Relaxed point defects in Rh2HfGa (I4/mmm)

Each is one defect in a periodic cell, named by the atoms that it adds and removes. Nearby atoms may have rearranged, and its site needn't be the most stable one. Unless it was free, the lattice is the bulk crystal's, which may come from another functional.

One Ga vacancy (Ga15Hf16Rh32), relaxed in r2SCAN:
63
Lattice="0 8.4152 6.9051 8.4152 0 6.9051 16.8304 16.8304 13.8103" pbc="T T T"
Ga 4.208 4.208 3.453
Ga 6.293 2.122 6.824
Ga 2.122 6.293 6.824
Hf 4.208 4.208 6.905
Hf 8.415 4.208 6.905
Hf 4.208 8.415 6.905
Ga 6.293 6.293 6.987
Hf 8.415 8.415 7.019
Rh 8.415 2.092 8.492
Rh 2.092 8.415 8.492
Rh 10.517 4.167 8.664
Rh 8.415 6.28 8.707
Rh 6.28 8.415 8.707
Rh 10.55 8.415 8.707
Rh 4.167 10.517 8.664
Rh 8.415 10.55 8.707
Hf 10.556 6.274 10.358
Ga 8.415 8.415 10.358
Hf 6.274 10.556 10.358
Hf 10.556 10.556 10.358
Ga 12.623 12.623 10.358
Rh 8.415 6.28 12.009
Rh 6.28 8.415 12.009
Rh 10.55 8.415 12.009
Rh 8.415 10.55 12.009
Rh 12.664 6.314 12.052
Rh 12.664 10.517 12.052
Rh 6.314 12.664 12.052
Rh 10.517 12.664 12.052
Rh 14.738 8.415 12.223
Rh 8.415 14.738 12.223
Hf 8.415 8.415 13.697
Ga 10.537 10.537 13.729
Ga 14.708 14.708 13.729
Hf 12.623 12.623 13.81
Hf 16.83 12.623 13.81
Hf 12.623 16.83 13.81
Ga 14.708 10.537 13.892
Ga 10.537 14.708 13.892
Rh 16.83 14.738 15.397
Rh 14.738 16.83 15.397
Rh 14.729 12.664 15.569
Rh 18.932 12.664 15.569
Rh 12.664 14.729 15.569
Rh 12.664 18.932 15.569
Ga 16.83 12.69 17.263
Hf 14.89 14.89 17.263
Hf 18.771 14.89 17.263
Ga 12.69 16.83 17.263
Ga 20.971 16.83 17.263
Hf 14.89 18.771 17.263
Hf 18.771 18.771 17.263
Ga 16.83 20.971 17.263
Rh 20.997 14.729 18.957
Rh 20.997 18.932 18.957
Rh 14.729 20.997 18.957
Rh 18.932 20.997 18.957
Rh 18.923 16.83 19.128
Rh 16.83 18.923 19.128
Ga 18.952 18.952 20.797
Rh 23.144 20.997 22.474
Rh 20.997 23.144 22.474
Hf 23.104 23.104 24.168
